Relaxed structures from a DFT study of these cases:
- an O vacancy with added NH near the interface of amorphous SiO2 on amorphous InGaZnO4
- an O vacancy near the interface of amorphous SiO2 on amorphous InGaZnO4

They can include metastable forms and reference structures, such as a clean host or a free molecule. Learned potentials proposed many of the starting structures, and made any amorphous part.

A periodic cell (Ga20HIn20NO149Si35Zn20, charge +2), relaxed in r2SCAN:
246
Lattice="11 0 0 0 11 0 0 0 26.3236" pbc="T T T"
O 6.857 4.547 0.013
Si 9.31 10.086 0.094
O 4.701 10.285 0.115
O 7.615 9.973 0.168
O 6.71 1.902 0.433
O 9.766 0.545 0.479
Zn 0.447 5.79 0.536
O 1.53 7.479 0.514
Zn 8.845 2.143 0.551
O 4.618 3.758 0.587
Ga 6.26 0.157 0.706
O 2.123 2.517 0.715
O 2.042 10.414 0.815
In 5.379 5.806 0.928
O 9.549 6.028 0.989
O 6.621 7.477 1.153
O 9.99 9.033 1.16
In 8.615 7.57 1.877
Ga 0.89 8.749 1.862
Zn 3 3.88 1.954
O 9.081 3.286 2.099
In 1.863 1.021 2.17
O 1.08 4.767 2.179
O 6.024 10.821 2.479
Zn 4.573 9.415 2.619
O 4.29 5.436 2.7
Ga 10.698 3.658 2.834
O 2.675 8.474 2.818
O 10.955 7.512 3.099
O 5.984 2.891 3.182
O 0.682 10.262 3.155
O 0.469 2.074 3.344
Zn 7.838 2.543 3.305
O 3.471 10.954 3.322
O 3.135 2.553 3.436
Zn 3.643 7.024 3.732
O 8.137 8.552 3.65
Ga 5.546 4.556 3.803
Zn 0.833 5.947 3.837
Zn 7.43 10.323 3.766
O 7.004 5.68 3.92
In 5.003 1.24 3.988
O 8.528 0.919 4.107
Ga 2.221 9.849 4.123
O 5.093 8.288 4.216
O 10.359 4.59 4.477
In 10.598 0.637 4.593
Zn 6.814 7.465 4.804
In 9.947 8.205 4.78
O 2.396 6.17 4.975
Ga 2.479 2.191 5.135
O 6.229 10.948 5.235
O 1.652 0.55 5.419
In 8.411 4.99 5.362
O 4.761 4.594 5.474
O 7.285 3.244 5.611
O 2.567 9.05 5.705
O 10.072 9.978 5.744
O 4.155 1.827 5.903
O 8.613 6.987 5.896
Zn 5.049 9.415 5.88
In 7.903 1.254 6.199
O 0.203 7.147 6.181
O 10.071 1.897 6.257
O 1.819 3.561 6.251
Zn 10.832 3.691 6.264
Ga 3.124 4.935 6.268
Ga 1.953 7.526 6.511
Ga 5.66 3.547 6.753
O 6.194 7.994 6.818
O 9.45 4.818 7.332
In 2.007 10.504 7.268
O 3.182 6.414 7.418
O 6.125 1.839 7.493
Ga 9.98 6.689 7.509
O 4.247 10.137 7.52
Ga 4.497 0.97 7.643
O 6.514 4.957 7.747
Zn 9.89 9.964 7.651
O 7.877 10.671 7.73
O 3.975 3.908 7.911
Zn 5.319 6.596 7.941
Ga 7.438 8.807 7.894
O 1.706 8.612 8.238
O 2.755 1.243 8.314
Zn 10.412 1.714 8.274
O 9.184 8.221 8.297
O 8.54 2.237 8.409
O 0.283 10.987 8.438
Ga 2.428 3.032 8.517
Ga 7.931 4.019 8.599
O 0.601 3.26 8.823
O 0.367 6.199 8.831
Ga 7.025 1.094 9.037
In 2.359 6.918 9.412
O 4.476 7.524 9.488
O 5.13 0.633 9.596
O 6.822 8.857 9.629
Ga 10.775 4.695 9.663
In 4.791 9.557 9.707
O 6.639 3.137 9.835
Zn 4.938 4.087 9.927
Zn 1.009 9.552 9.938
O 8.939 4.777 9.998
O 3.18 3.049 10.314
O 7.734 0.419 10.607
O 3.503 5.568 10.681
In 8.462 9.396 10.784
O 2.908 10.081 10.756
In 3.207 1.093 10.921
O 10.43 10.095 10.916
O 6.334 5.736 10.958
O 1.495 7.923 11.116
Ga 4.867 6.737 11.299
O 9.793 2.191 11.378
In 7.771 2.329 11.401
O 0.426 4.906 11.442
Ga 8.089 5.743 11.398
Zn 2.337 4.28 11.558
O 9.072 7.302 11.611
Ga 10.707 0.654 11.854
O 1.345 1.466 12.025
O 4.816 8.49 12.023
In 0.154 6.889 12.329
Zn 10.321 3.658 12.511
O 6.152 2.664 12.583
In 2.751 8.847 12.733
O 7.619 9.452 12.718
O 3.789 1.411 12.965
N 8.582 4.697 12.989
O 4.46 5.983 13.262
O 6.015 0.146 13.534
O 2.471 4.193 13.482
O 2.025 6.835 13.506
Zn 8.548 7.947 13.524
Ga 5.822 9.227 13.477
O 10.012 10.955 13.483
Si 5.287 1.607 13.558
Zn 8.007 0.116 13.697
O 9.62 5.595 13.764
O 10.419 8.259 13.787
O 1.413 10.009 13.795
H 5.227 5.826 13.903
In 1.982 2.108 13.96
Si 3.002 5.642 14.023
O 8.342 1.954 14.228
O 10.909 2.828 14.169
Si 10.893 9.759 14.227
In 6.963 3.657 14.42
O 6.85 7.924 14.525
O 4.172 9.225 14.48
O 5.378 2.403 14.934
O 6.228 5.45 15.027
Si 9.646 2.437 15.089
Si 9.568 5.382 15.439
O 3.309 5.652 15.598
O 8.992 3.869 15.687
Si 6.918 6.752 15.662
O 10.39 9.887 15.773
O 2.175 2.144 15.934
O 8.511 6.473 15.936
Si 4.103 9.744 16.045
O 0.011 5.555 16.087
O 10.009 1.435 16.273
O 5.482 10.564 16.271
O 2.815 10.651 16.357
O 7.985 10.815 16.559
Si 9.602 10.921 16.734
Si 2.514 1.087 17.082
O 4.516 3.828 17.109
Si 3.496 5.067 17.105
O 6.336 7.206 17.06
O 4.09 8.527 17.094
Si 6.56 0.195 17.288
O 6.371 1.803 17.44
O 1.999 4.726 17.643
Si 0.548 5.434 17.635
Si 5.015 7.512 17.94
O 3.824 1.471 17.969
Si 5.016 2.556 17.972
O 1.308 0.965 18.145
O 4.146 6.167 18.1
O 0.637 6.948 18.205
O 10.03 10.686 18.255
O 10.477 4.557 18.474
O 6.438 10.543 18.762
Si 0.009 0.717 19.053
O 10.111 2.05 19.258
O 5.619 8.11 19.322
O 5.373 3.081 19.462
O 2.602 8.142 19.59
Si 1.161 7.399 19.668
Si 10.303 3.566 19.757
Si 5.807 9.623 19.929
O 3.115 4.025 20.411
O 0.152 8.434 20.398
O 4.292 9.999 20.383
O 0.426 0.078 20.461
O 1.336 6.056 20.54
O 0.636 3.557 20.65
Si 4.689 3.848 20.696
O 9.059 4.063 20.683
O 5.27 5.352 20.887
Si 3.308 8.82 20.895
Si 1.768 4.601 21.07
Si 0.601 9.719 21.306
O 6.681 9.747 21.273
O 4.037 7.642 21.745
O 2.139 9.501 21.771
O 4.907 3.009 22.057
Si 5.007 6.399 22.092
Si 8.782 3.939 22.275
O 6.463 6.969 22.448
O 7.495 3.016 22.546
O 10.75 9.839 22.647
O 1.916 4.728 22.668
Si 6.691 10.351 22.797
O 6.015 0.819 22.873
O 8.884 8.027 22.861
Si 6.062 2.416 23.013
O 10.136 3.401 22.977
O 8.517 5.39 23.013
O 8.267 10.59 23.132
Si 7.845 6.864 23.232
O 4.365 5.559 23.351
Si 9.398 9.479 23.402
Si 2.907 5.049 23.889
O 6.005 9.369 23.862
O 5.742 2.865 24.543
Si 10.545 3.419 24.548
O 2.338 6.325 24.731
O 0.709 2.33 24.806
O 2.944 3.681 24.776
O 7.574 6.907 24.845
O 9.711 9.453 24.982
O 2.962 0.907 25.144
O 2.807 9.075 25.078
O 10.879 4.905 25.158
O 9.099 3.153 25.285
Si 2.216 2.359 25.417
In 8.689 5.244 25.641
In 6.17 8.431 25.633
Si 2.731 7.562 25.702
Si 3.112 10.458 25.904
Si 5.924 3.211 26.107
O 4.284 7.275 26.192

A periodic cell (Ga20HIn20NO149Si35Zn20, charge +3, net moment 1 μB), relaxed in r2SCAN:
246
Lattice="11 0 0 0 11 0 0 0 26.3236" pbc="T T T"
O 6.893 4.534 0.016
Si 9.33 10.084 0.094
O 7.635 9.975 0.187
O 4.718 10.271 0.156
O 6.738 1.895 0.432
O 9.799 0.542 0.466
Zn 8.867 2.135 0.535
Zn 0.474 5.791 0.545
O 1.576 7.465 0.508
O 4.65 3.749 0.584
Ga 6.284 0.156 0.724
O 2.148 2.511 0.724
O 2.043 10.398 0.805
In 5.429 5.802 0.924
O 9.576 6.014 1.01
O 6.675 7.471 1.159
O 10.027 9.032 1.15
Ga 0.928 8.764 1.841
Zn 3.032 3.888 1.942
In 8.665 7.579 1.897
O 9.123 3.227 2.122
In 1.849 1.014 2.163
O 1.102 4.759 2.189
O 6.053 10.855 2.505
Zn 4.584 9.45 2.6
O 4.328 5.442 2.688
Ga 10.731 3.645 2.846
O 2.696 8.495 2.814
O 10.977 7.518 3.082
O 0.707 10.291 3.147
O 6.059 2.902 3.232
Zn 7.892 2.458 3.318
O 3.476 10.99 3.302
O 0.527 2.088 3.415
O 3.198 2.611 3.456
Zn 3.686 7.044 3.699
O 8.189 8.594 3.675
Ga 5.573 4.57 3.803
Zn 0.847 5.953 3.832
Zn 7.398 10.329 3.841
O 7.035 5.692 3.907
In 5.006 1.271 3.982
Ga 2.239 9.867 4.119
O 8.555 0.88 4.227
O 5.131 8.313 4.191
O 10.377 4.568 4.492
In 10.634 0.641 4.66
Zn 6.839 7.483 4.791
In 9.995 8.213 4.781
O 2.429 6.196 4.94
Ga 2.51 2.255 5.128
In 8.432 4.986 5.323
O 6.171 10.989 5.277
O 1.731 0.61 5.425
O 4.803 4.678 5.486
O 7.282 3.266 5.732
O 2.661 9.075 5.694
O 10.561 9.88 5.79
O 4.214 1.947 5.929
O 8.637 6.991 5.875
Zn 5.017 9.418 5.885
O 0.237 7.054 6.141
Ga 3.143 4.992 6.243
In 7.865 1.272 6.326
O 10.069 1.884 6.336
O 1.832 3.596 6.295
Zn 10.823 3.674 6.288
Ga 1.957 7.563 6.468
Ga 5.631 3.553 6.755
O 6.202 8.008 6.805
In 1.957 10.526 7.24
O 9.417 4.821 7.331
O 3.208 6.472 7.392
Ga 9.997 6.677 7.481
O 8.095 10.548 7.52
Ga 4.47 1.011 7.624
O 6.094 1.876 7.648
Zn 9.967 9.889 7.627
O 4.245 10.185 7.556
Ga 7.485 8.816 7.85
O 3.94 3.948 7.895
O 6.422 4.931 7.897
Zn 5.293 6.651 7.898
O 1.658 8.634 8.188
O 2.722 1.281 8.291
Zn 10.321 1.682 8.337
O 9.199 8.155 8.309
Ga 2.351 3.077 8.416
O 8.454 2.27 8.509
O 0.281 10.998 8.496
Ga 7.96 4.085 8.597
O 0.53 3.244 8.82
O 0.416 6.188 8.789
Ga 6.817 1.469 9.39
In 2.357 6.984 9.368
O 4.474 7.617 9.455
Ga 10.8 4.722 9.648
O 6.819 9.04 9.575
O 5.017 0.735 9.713
In 4.758 9.649 9.685
Zn 4.878 4.18 9.762
Zn 0.935 9.614 9.926
O 8.97 4.861 9.978
O 6.597 3.263 10.08
O 3.086 3.123 10.243
O 3.554 5.626 10.606
O 2.806 10.149 10.729
In 3.065 1.167 10.794
In 8.361 9.624 10.789
O 7.605 0.66 10.869
O 10.346 10.205 10.929
O 6.404 5.918 10.971
O 1.471 7.981 11.084
Ga 4.881 6.822 11.227
Ga 8.156 5.923 11.281
O 0.492 4.968 11.412
O 9.659 2.315 11.532
Zn 2.448 4.367 11.552
O 9.142 7.423 11.61
In 7.674 2.619 11.816
Ga 10.572 0.735 11.896
O 4.745 8.544 11.982
O 1.174 1.682 12.057
In 0.164 6.946 12.307
Zn 10.875 3.467 12.434
In 2.703 8.943 12.681
O 7.563 9.449 12.739
O 3.634 1.301 12.845
N 8.598 4.822 12.902
O 5.989 2.725 12.954
O 4.448 5.959 13.199
Ga 5.762 9.176 13.447
O 5.913 0.103 13.5
O 2.435 4.199 13.488
O 2.038 6.862 13.482
Zn 8.532 7.978 13.507
O 9.91 10.989 13.519
Si 5.073 1.49 13.556
Zn 7.9 0.141 13.659
O 9.649 5.409 13.659
H 5.235 5.625 13.698
O 1.345 10.11 13.744
O 10.408 8.281 13.809
In 1.99 2.056 14.026
Si 3.004 5.661 14
O 10.823 2.8 14.236
Si 10.844 9.801 14.227
O 8.154 1.944 14.389
O 6.735 7.728 14.353
O 4.12 9.229 14.457
O 6.335 5.196 14.945
O 4.814 2.038 15.043
Si 9.548 2.427 15.135
In 6.499 3.2 15.2
Si 9.54 5.297 15.387
Si 6.888 6.597 15.519
O 3.373 5.655 15.567
O 8.898 3.848 15.744
O 8.52 6.479 15.729
O 10.401 9.915 15.789
O 2.019 2.104 16.001
O 10.98 5.481 16.042
Si 4.084 9.713 16.027
O 9.938 1.444 16.33
O 5.487 10.495 16.28
O 2.814 10.633 16.367
O 7.97 10.788 16.578
Si 9.59 10.913 16.765
O 6.308 7.058 16.92
O 4.089 8.46 17.028
Si 2.466 1.044 17.111
O 4.58 3.834 17.055
Si 3.516 5.081 17.08
Si 6.547 0.184 17.264
O 6.341 1.855 17.264
O 2.023 4.704 17.577
Si 0.545 5.375 17.593
Si 5.059 7.479 17.862
O 3.796 1.476 17.964
Si 4.976 2.547 17.974
O 4.176 6.145 18.101
O 1.309 0.875 18.211
O 0.62 6.887 18.166
O 10.004 10.646 18.281
O 10.511 4.472 18.444
O 6.392 10.701 18.787
Si 10.99 0.655 19.102
O 5.735 8.163 19.166
O 10.107 1.999 19.289
O 5.404 3.04 19.437
O 2.595 8.089 19.529
Si 1.158 7.341 19.63
Si 10.338 3.519 19.761
Si 5.815 9.641 19.885
O 4.28 9.943 20.297
O 3.163 3.997 20.395
O 0.159 8.37 20.383
O 0.393 0.01 20.505
O 1.354 5.995 20.49
O 0.689 3.495 20.626
Si 4.733 3.812 20.696
O 9.11 4.052 20.683
Si 3.316 8.759 20.831
O 5.341 5.303 20.861
Si 1.803 4.558 21.054
O 6.666 9.736 21.239
Si 0.616 9.637 21.316
O 4.087 7.587 21.645
O 2.167 9.426 21.735
O 4.955 2.961 22.04
Si 5.049 6.359 22.058
Si 8.822 3.918 22.277
O 6.49 6.946 22.429
O 7.54 2.981 22.529
O 1.946 4.705 22.648
O 10.814 9.737 22.685
Si 6.733 10.325 22.775
O 6.059 0.792 22.883
O 8.906 7.988 22.853
Si 6.112 2.388 23.014
O 10.181 3.393 22.977
O 8.534 5.36 23.013
O 8.32 10.556 23.052
Si 7.862 6.834 23.229
O 4.39 5.527 23.307
Si 9.423 9.435 23.394
Si 2.935 5.033 23.874
O 6.072 9.341 23.852
O 5.784 2.86 24.534
Si 10.58 3.416 24.552
O 2.385 6.319 24.709
O 0.74 2.323 24.815
O 2.973 3.67 24.77
O 7.588 6.881 24.84
O 9.688 9.434 24.98
O 2.851 9.065 25.077
O 2.997 0.899 25.159
O 10.913 4.903 25.163
O 9.13 3.154 25.281
Si 2.247 2.351 25.423
In 6.217 8.424 25.639
In 8.724 5.243 25.651
Si 2.775 7.548 25.694
Si 3.136 10.445 25.913
Si 5.955 3.204 26.103
O 4.33 7.262 26.18

A periodic cell (Ga20HIn20NO149Si35Zn20, charge +1, net moment 1 μB), relaxed in r2SCAN:
246
Lattice="11 0 0 0 11 0 0 0 26.3236" pbc="T T T"
Si 9.3 10.078 0.096
O 4.701 10.289 0.061
O 7.605 9.976 0.154
O 6.704 1.9 0.41
O 9.761 0.541 0.46
O 1.509 7.478 0.505
Zn 8.835 2.137 0.573
O 4.604 3.752 0.57
Zn 0.441 5.774 0.55
Ga 6.244 0.16 0.683
O 2.109 2.52 0.713
O 2.051 10.431 0.806
In 5.357 5.804 0.922
O 9.546 6.015 0.99
O 6.62 7.46 1.138
O 9.965 9.024 1.167
In 8.607 7.542 1.896
Ga 0.856 8.725 1.881
Zn 2.969 3.883 1.964
O 9.046 3.293 2.104
In 1.832 1.019 2.171
O 1.049 4.759 2.194
O 5.983 10.808 2.446
Zn 4.535 9.406 2.619
O 4.25 5.431 2.679
O 2.628 8.465 2.817
Ga 10.658 3.657 2.855
O 5.943 2.892 3.125
O 10.911 7.491 3.103
O 0.655 10.259 3.146
O 0.432 2.067 3.344
Zn 7.806 2.577 3.344
O 3.442 10.945 3.325
O 3.1 2.541 3.434
Zn 3.6 7.012 3.726
O 8.106 8.532 3.654
Zn 7.404 10.305 3.708
Ga 5.517 4.55 3.778
O 6.974 5.676 3.92
Zn 0.781 5.927 3.873
O 8.513 0.892 4.043
In 4.977 1.243 3.957
Ga 2.186 9.845 4.127
O 5.051 8.276 4.197
O 10.316 4.572 4.506
In 10.569 0.634 4.601
Zn 6.772 7.457 4.799
In 9.913 8.187 4.796
O 2.366 6.156 4.975
Ga 2.469 2.182 5.143
O 6.201 10.929 5.188
O 1.624 0.552 5.423
O 4.714 4.555 5.436
In 8.345 4.992 5.414
O 7.261 3.195 5.522
O 2.543 9.041 5.703
O 10.066 9.965 5.742
O 4.158 1.826 5.898
O 8.586 6.993 5.931
Zn 5.013 9.406 5.863
In 7.841 1.193 6.109
O 0.184 7.124 6.188
O 9.968 1.866 6.294
O 1.789 3.535 6.278
Zn 10.779 3.654 6.294
Ga 3.101 4.925 6.262
Ga 1.932 7.52 6.521
Ga 5.636 3.512 6.71
O 6.163 7.987 6.788
In 1.998 10.499 7.276
O 9.411 4.8 7.354
O 3.17 6.403 7.414
O 6.159 1.816 7.471
Ga 9.978 6.663 7.532
O 4.233 10.138 7.505
Ga 4.503 0.971 7.647
O 6.539 4.981 7.577
Zn 9.91 9.928 7.649
O 7.875 10.632 7.669
O 3.955 3.89 7.885
Zn 5.293 6.58 7.908
Ga 7.438 8.745 7.865
O 1.689 8.597 8.239
O 2.754 1.237 8.309
Zn 10.334 1.685 8.317
O 9.184 8.204 8.322
O 0.27 10.985 8.442
Ga 2.362 3.021 8.458
O 8.494 2.248 8.623
Ga 7.865 4.065 8.6
O 0.537 3.24 8.793
O 0.358 6.171 8.848
Ga 7.061 0.889 8.951
In 2.356 6.901 9.421
O 4.47 7.51 9.481
O 5.164 0.625 9.553
O 6.817 8.881 9.59
Ga 10.759 4.669 9.689
In 4.778 9.547 9.698
O 6.52 3.365 9.803
Zn 4.787 4.111 9.873
Zn 1.015 9.544 9.948
O 8.923 4.757 10.028
O 3.074 3.058 10.275
O 7.738 0.375 10.59
O 3.532 5.556 10.705
O 2.907 10.092 10.741
In 8.481 9.348 10.765
In 3.177 1.108 10.895
O 10.442 10.085 10.925
O 6.421 5.907 11.023
In 7.773 2.386 11.132
O 1.521 7.916 11.13
Ga 4.886 6.761 11.31
O 9.777 2.172 11.418
Ga 8.143 5.767 11.439
O 0.418 4.891 11.466
Zn 2.319 4.285 11.572
O 9.14 7.32 11.627
Ga 10.709 0.646 11.86
O 1.347 1.459 12.046
O 4.815 8.52 12.027
In 0.184 6.886 12.356
O 6.277 2.614 12.533
Zn 10.311 3.626 12.544
In 2.765 8.861 12.741
O 7.634 9.457 12.701
O 3.829 1.463 12.907
N 8.651 4.714 13.018
O 4.484 5.998 13.281
O 6.024 0.149 13.538
Si 5.335 1.63 13.501
O 2.493 4.204 13.497
O 2.05 6.844 13.526
Zn 8.585 7.985 13.535
Ga 5.848 9.237 13.476
O 10.031 10.955 13.495
Zn 8.021 0.184 13.581
O 9.633 5.641 13.806
O 10.456 8.269 13.82
O 1.442 10.026 13.822
H 5.26 5.83 13.91
In 2.018 2.112 13.959
Si 3.03 5.65 14.034
O 10.94 2.82 14.206
Si 10.919 9.774 14.246
O 8.368 1.942 14.316
In 7.027 3.663 14.348
O 6.891 7.944 14.545
O 4.202 9.227 14.497
O 5.398 2.458 14.863
O 6.287 5.451 15.011
Si 9.679 2.442 15.139
Si 9.591 5.401 15.472
O 3.332 5.667 15.614
O 9.04 3.885 15.721
Si 6.952 6.755 15.665
O 10.426 9.906 15.796
O 2.216 2.152 15.938
O 8.537 6.484 15.994
O 0.043 5.58 16.105
Si 4.135 9.752 16.053
O 10.052 1.449 16.333
O 5.516 10.567 16.288
O 2.848 10.661 16.372
O 8.023 10.812 16.631
Si 9.637 10.929 16.765
Si 2.55 1.099 17.088
O 4.542 3.843 17.113
Si 3.518 5.079 17.114
O 6.339 7.197 17.059
O 4.106 8.54 17.111
Si 6.588 0.208 17.304
O 6.398 1.819 17.429
Si 0.573 5.445 17.647
O 2.023 4.735 17.659
Si 5.032 7.519 17.943
O 3.859 1.484 17.976
Si 5.048 2.571 17.967
O 4.158 6.178 18.12
O 1.352 0.988 18.165
O 0.655 6.959 18.222
O 10.09 10.675 18.281
O 10.503 4.562 18.485
O 6.431 10.58 18.788
Si 0.055 0.721 19.067
O 10.142 2.047 19.274
O 5.639 8.124 19.323
O 5.404 3.095 19.46
O 2.616 8.157 19.607
Si 1.178 7.41 19.681
Si 10.323 3.567 19.761
Si 5.819 9.633 19.939
O 3.13 4.03 20.397
O 0.169 8.444 20.416
O 4.308 10 20.417
O 0.479 0.088 20.479
O 1.356 6.066 20.549
O 0.652 3.565 20.662
Si 4.702 3.849 20.691
O 9.07 4.056 20.679
O 5.283 5.349 20.901
Si 3.324 8.821 20.919
Si 1.789 4.607 21.068
Si 0.623 9.727 21.325
O 6.707 9.746 21.275
O 4.047 7.633 21.758
O 2.155 9.493 21.802
O 4.904 2.997 22.046
Si 5.022 6.395 22.106
Si 8.785 3.939 22.27
O 6.477 6.971 22.447
O 7.49 3.023 22.536
O 1.942 4.73 22.662
O 10.758 9.853 22.656
Si 6.705 10.348 22.8
O 6.026 0.816 22.869
O 8.898 8.031 22.853
Si 6.062 2.413 23.007
O 10.13 3.392 22.98
O 8.528 5.394 22.995
O 8.277 10.592 23.142
Si 7.86 6.867 23.23
O 4.382 5.557 23.367
Si 9.408 9.479 23.409
Si 2.914 5.056 23.895
O 6.016 9.358 23.853
O 5.733 2.866 24.529
Si 10.537 3.414 24.553
O 2.334 6.338 24.717
O 0.706 2.328 24.799
O 2.936 3.689 24.779
O 7.589 6.907 24.839
O 9.714 9.438 24.987
O 2.957 0.918 25.125
O 2.784 9.082 25.068
O 10.876 4.902 25.155
O 9.096 3.145 25.295
Si 2.21 2.364 25.418
In 6.167 8.43 25.634
In 8.682 5.236 25.65
Si 2.713 7.572 25.7
Si 3.105 10.468 25.889
Si 5.913 3.211 26.098
O 4.266 7.286 26.189
O 6.84 4.55 26.317

A periodic cell (Ga20HIn20NO149Si35Zn20, charge +3, net moment 1 μB), relaxed in r2SCAN:
246
Lattice="11 0 0 0 11 0 0 0 26.3236" pbc="T T T"
O 6.884 4.54 0.017
Si 9.327 10.081 0.097
O 4.733 10.279 0.09
O 7.633 9.975 0.188
O 9.804 0.536 0.474
O 6.742 1.897 0.451
Zn 8.886 2.132 0.509
Zn 0.462 5.793 0.535
O 1.555 7.475 0.5
O 4.646 3.745 0.587
Ga 6.274 0.154 0.717
O 2.145 2.516 0.721
O 2.074 10.408 0.816
In 5.394 5.803 0.911
O 9.563 6.029 0.983
O 6.624 7.479 1.143
O 10.011 9.027 1.158
Ga 0.906 8.745 1.848
In 8.614 7.573 1.853
Zn 3.017 3.881 1.952
O 9.122 3.278 2.063
In 1.867 1.014 2.166
O 1.096 4.767 2.179
O 6.013 10.827 2.492
Zn 4.575 9.419 2.64
O 4.299 5.437 2.689
Ga 10.724 3.651 2.827
O 2.691 8.475 2.82
O 10.975 7.511 3.086
Zn 7.847 2.514 3.207
O 6.005 2.89 3.209
O 0.683 10.26 3.156
O 3.465 10.963 3.342
O 0.495 2.074 3.365
O 3.151 2.57 3.452
O 8.136 8.565 3.624
Zn 3.655 7.021 3.727
Ga 5.555 4.563 3.795
Zn 0.837 5.949 3.828
Zn 7.431 10.334 3.774
O 7.014 5.684 3.894
In 5 1.25 4
O 8.512 0.943 4.105
Ga 2.216 9.842 4.123
O 5.101 8.288 4.24
O 10.381 4.571 4.481
In 10.579 0.648 4.595
In 9.947 8.225 4.742
Zn 6.832 7.474 4.793
O 2.395 6.173 4.972
Ga 2.466 2.187 5.13
In 8.429 4.98 5.311
O 6.233 10.963 5.257
O 1.623 0.562 5.439
O 4.775 4.621 5.472
O 7.277 3.279 5.683
O 2.575 9.059 5.71
O 10.013 9.992 5.726
O 8.616 6.978 5.848
O 4.138 1.821 5.915
Zn 5.05 9.425 5.896
O 0.195 7.177 6.149
In 7.861 1.262 6.215
O 10.022 1.899 6.271
O 1.82 3.556 6.293
Zn 10.809 3.686 6.288
Ga 3.133 4.955 6.252
Ga 1.942 7.536 6.507
Ga 5.673 3.586 6.761
O 6.215 8.039 6.846
O 9.421 4.841 7.334
In 2.004 10.508 7.269
O 3.19 6.437 7.412
O 6.111 1.885 7.545
Ga 9.95 6.713 7.456
O 4.242 10.161 7.538
Ga 4.494 0.994 7.65
Zn 9.875 9.959 7.63
O 7.883 10.727 7.806
O 3.953 3.912 7.873
O 6.448 4.978 7.853
Zn 5.286 6.659 7.911
Ga 7.424 8.871 7.947
O 1.68 8.629 8.236
O 2.728 1.255 8.326
Zn 10.352 1.69 8.262
O 9.161 8.223 8.275
Ga 2.354 3.056 8.395
O 0.264 10.986 8.432
O 8.518 2.296 8.491
Ga 7.921 4.066 8.629
O 0.533 3.249 8.769
O 0.386 6.219 8.757
Ga 6.998 1.219 9.145
In 2.343 6.958 9.407
O 4.467 7.588 9.476
O 5.086 0.686 9.621
Ga 10.789 4.729 9.592
O 6.813 8.927 9.691
In 4.762 9.617 9.725
Zn 4.86 4.104 9.768
O 6.584 3.199 9.926
Zn 0.918 9.585 9.935
O 8.96 4.868 9.99
O 3.092 3.099 10.225
O 3.56 5.591 10.615
O 2.812 10.128 10.735
O 7.649 0.569 10.764
In 3.045 1.145 10.771
In 8.398 9.55 10.861
O 10.361 10.248 10.914
O 6.399 5.837 11.058
O 1.442 7.957 11.118
Ga 8.152 5.983 11.222
O 0.523 4.934 11.329
Ga 4.882 6.784 11.254
Zn 2.438 4.325 11.548
O 9.575 2.359 11.621
In 7.556 2.49 11.627
O 9.109 7.47 11.604
Ga 10.535 0.786 11.882
O 1.149 1.709 12.015
O 4.752 8.526 11.989
In 0.167 6.887 12.369
Zn 10.808 3.551 12.453
In 2.694 8.93 12.701
O 3.628 1.339 12.811
O 7.596 9.484 12.822
O 6.002 2.739 12.906
O 8.662 5.064 12.965
O 4.457 5.937 13.204
O 5.911 0.134 13.449
Ga 5.77 9.194 13.444
O 9.916 0.039 13.521
Si 5.07 1.521 13.521
O 2.421 4.203 13.488
O 2.067 6.873 13.508
N 9.803 5.471 13.579
Zn 8.547 7.991 13.58
H 5.248 5.621 13.71
O 1.367 10.168 13.742
Zn 7.902 0.174 13.754
O 10.425 8.345 13.789
In 1.957 2.042 13.995
Si 3.014 5.651 14.007
O 10.824 2.821 14.236
Si 10.861 9.856 14.217
O 6.705 7.731 14.36
O 4.125 9.256 14.449
O 8.146 1.986 14.452
O 4.821 2.063 15.009
O 6.328 5.2 14.973
Si 9.555 2.475 15.162
In 6.501 3.212 15.209
Si 9.614 5.346 15.368
Si 6.906 6.6 15.514
O 3.383 5.643 15.574
O 8.554 6.525 15.646
O 8.943 3.911 15.751
O 10.432 9.965 15.786
O 2.031 2.071 15.973
Si 4.107 9.718 16.025
O 0.03 5.531 16.074
O 5.506 10.52 16.253
O 9.954 1.488 16.353
O 2.828 10.606 16.404
O 7.989 10.815 16.547
Si 9.61 10.95 16.763
O 6.384 7.046 16.947
O 4.161 8.453 17.009
Si 2.472 1.036 17.108
O 4.593 3.833 17.063
Si 3.537 5.085 17.089
Si 6.565 0.197 17.247
O 6.347 1.864 17.264
O 2.049 4.716 17.61
Si 0.575 5.399 17.62
Si 5.115 7.473 17.861
O 3.8 1.478 17.96
Si 4.982 2.546 17.982
O 4.216 6.15 18.097
O 1.312 0.886 18.211
O 0.648 6.91 18.192
O 10.001 10.669 18.283
O 10.527 4.497 18.456
O 6.42 10.694 18.764
Si 10.993 0.672 19.106
O 5.767 8.162 19.175
O 10.112 2.018 19.294
O 5.409 3.034 19.448
O 2.624 8.112 19.538
Si 1.19 7.36 19.65
Si 10.339 3.539 19.764
Si 5.85 9.645 19.877
O 4.32 9.958 20.299
O 3.164 3.981 20.396
O 0.189 8.384 20.404
O 0.39 0.027 20.511
O 1.393 6.011 20.504
O 0.686 3.515 20.635
Si 4.733 3.811 20.703
O 9.106 4.072 20.681
Si 3.344 8.786 20.836
O 5.324 5.309 20.864
Si 1.814 4.562 21.058
O 6.712 9.752 21.223
Si 0.638 9.661 21.326
O 4.101 7.61 21.659
O 2.196 9.471 21.732
O 4.956 2.97 22.053
Si 5.052 6.37 22.061
Si 8.824 3.935 22.275
O 6.503 6.943 22.415
O 7.54 3.001 22.532
O 1.956 4.7 22.651
O 10.839 9.744 22.699
Si 6.76 10.335 22.762
O 6.079 0.798 22.869
O 8.916 8 22.855
Si 6.118 2.393 23.017
O 10.186 3.403 22.964
O 8.543 5.373 23.026
O 8.344 10.57 23.054
Si 7.867 6.849 23.231
O 4.392 5.547 23.318
Si 9.441 9.444 23.398
O 6.094 9.338 23.824
Si 2.936 5.045 23.877
O 5.791 2.846 24.544
Si 10.579 3.422 24.539
O 2.363 6.332 24.697
O 0.74 2.332 24.808
O 2.975 3.687 24.779
O 7.58 6.895 24.839
O 9.696 9.436 24.985
O 2.99 0.911 25.148
O 2.827 9.078 25.067
O 10.906 4.905 25.157
O 9.123 3.152 25.256
Si 2.246 2.363 25.42
In 8.711 5.239 25.633
In 6.186 8.437 25.621
Si 2.751 7.561 25.682
Si 3.138 10.457 25.898
Si 5.956 3.203 26.111
O 4.304 7.268 26.166
